Relaxed structures: In0.125Ga0.875As/In0.25Al0.375Ga0.375As0.75P0.25 on GaAs(001)

Each layer is strained to the substrate's lattice, and an alloy is one quasirandom cell.

Bulk In0.25Al0.375Ga0.375As0.75P0.25, strained in its (001) plane (6 Al, 12 As, 6 Ga, 4 In and 4 P atoms), relaxed in r2SCAN+rVV10:
32
Lattice="7.9917 0 0 0 7.9917 0 0 0 11.5342" pbc="T T T"
Al 4.069 0.021 0.742
In 7.921 0.011 0.721
Al 4.055 3.976 0.743
Al 7.918 3.98 0.727
As 1.995 3.888 2.049
As 2.1 0.106 2.147
P 5.889 0.005 2.241
P 5.978 3.985 2.152
Al 5.94 5.976 3.514
Al 1.995 2.028 3.618
Ga 5.984 2.011 3.554
In 2.057 5.963 3.591
P 7.973 2.014 4.856
As 7.874 5.983 4.943
As 4.011 2.023 5.06
As 4.121 5.977 5.15
Ga 4.023 0.023 6.511
In 7.978 0.064 6.456
In 7.932 3.937 6.501
Ga 4.06 3.978 6.548
As 2.082 0.004 8.002
As 5.92 0.015 8.021
As 2.092 3.993 7.981
P 5.899 3.979 8.003
Ga 2.051 2.011 9.41
Ga 5.947 2.053 9.356
Ga 5.947 5.937 9.356
Al 2.039 5.979 9.41
As 7.963 2.097 10.717
As 7.97 5.89 10.739
As 4.035 2.003 10.851
As 4.016 5.99 10.876

A superlattice of the two layers (11 Al, 41 As, 27 Ga, 10 In and 7 P atoms), relaxed in r2SCAN:
96
Lattice="7.9917 0 0 0 7.9917 0 0 0 34.5711" pbc="T T T"
Ga 3.999 0.008 0.713
In 7.987 0.051 0.656
Ga 7.979 3.958 0.663
Ga 4 3.996 0.752
As 1.974 3.983 2.144
As 6.013 4.056 2.111
As 2.072 0.011 2.211
As 5.915 7.923 2.177
Ga 2.008 2.01 3.622
Ga 1.997 5.979 3.595
Ga 5.992 5.977 3.611
In 5.985 2.011 3.67
As 0.003 5.992 5.038
As 3.99 5.976 5.035
As 0.104 1.995 5.139
As 3.892 2.003 5.152
Ga 0.021 4.014 6.504
Ga 3.978 4.015 6.495
Ga 0.02 7.969 6.503
Ga 3.976 7.962 6.497
As 2.014 4.011 7.918
As 5.98 3.996 7.89
As 1.999 7.974 7.934
As 5.993 7.987 7.906
Ga 2.014 2.007 9.324
Ga 5.98 2.006 9.326
Ga 2.011 5.983 9.325
Ga 5.979 5.982 9.324
As 0.006 2.08 10.711
As 0.015 5.911 10.683
As 3.993 1.983 10.78
As 3.977 6.004 10.753
Ga 0.034 4.015 12.193
Ga 3.979 4.011 12.162
In 0.036 7.974 12.224
Ga 3.968 7.969 12.217
As 5.985 4.092 13.53
As 2.028 3.997 13.654
As 5.9 7.879 13.662
As 2.097 7.99 13.791
Ga 2.046 2.038 15.149
In 5.972 2.029 15.067
Ga 5.955 5.945 15.11
Ga 2.042 5.953 15.156
As 7.974 5.888 16.499
As 0.07 2.094 16.558
As 4.021 5.967 16.627
As 3.954 2.01 16.661
Al 4.045 0.005 18.036
Al 7.937 3.996 18.047
In 7.952 7.977 18.047
Al 4.045 3.981 18.063
As 1.999 3.909 19.383
P 5.884 0.003 19.523
As 2.112 0.086 19.484
P 5.982 3.987 19.451
Ga 5.985 2.006 20.849
Al 5.937 5.98 20.809
Al 1.994 2.028 20.924
In 2.061 5.96 20.941
P 7.97 2.014 22.159
As 7.86 5.984 22.254
As 4.013 2.025 22.361
As 4.136 5.977 22.466
Ga 4.029 0.029 23.812
In 7.976 0.066 23.762
In 7.929 3.937 23.809
Ga 4.064 3.975 23.855
As 2.085 0.005 25.3
As 5.919 0.019 25.326
As 2.094 3.994 25.286
P 5.896 3.98 25.314
Ga 2.052 2.009 26.713
Ga 5.942 2.053 26.662
Ga 5.941 5.941 26.662
Al 2.042 5.985 26.711
As 7.959 2.099 28.007
As 7.969 5.895 28.032
As 4.035 1.997 28.157
As 4.013 6.005 28.189
In 7.911 0.017 29.541
Al 7.913 3.981 29.541
Al 4.071 0.031 29.605
Al 4.054 3.977 29.565
As 1.988 3.878 30.849
As 2.074 0.128 30.977
P 5.979 3.994 30.967
P 5.908 0.015 31.101
Al 5.953 5.964 32.348
Al 1.967 2.049 32.449
Ga 5.993 2.044 32.396
In 2.027 5.958 32.368
P 7.968 2.106 33.745
As 7.891 5.901 33.792
As 3.993 2.026 33.863
As 4.082 5.978 33.914
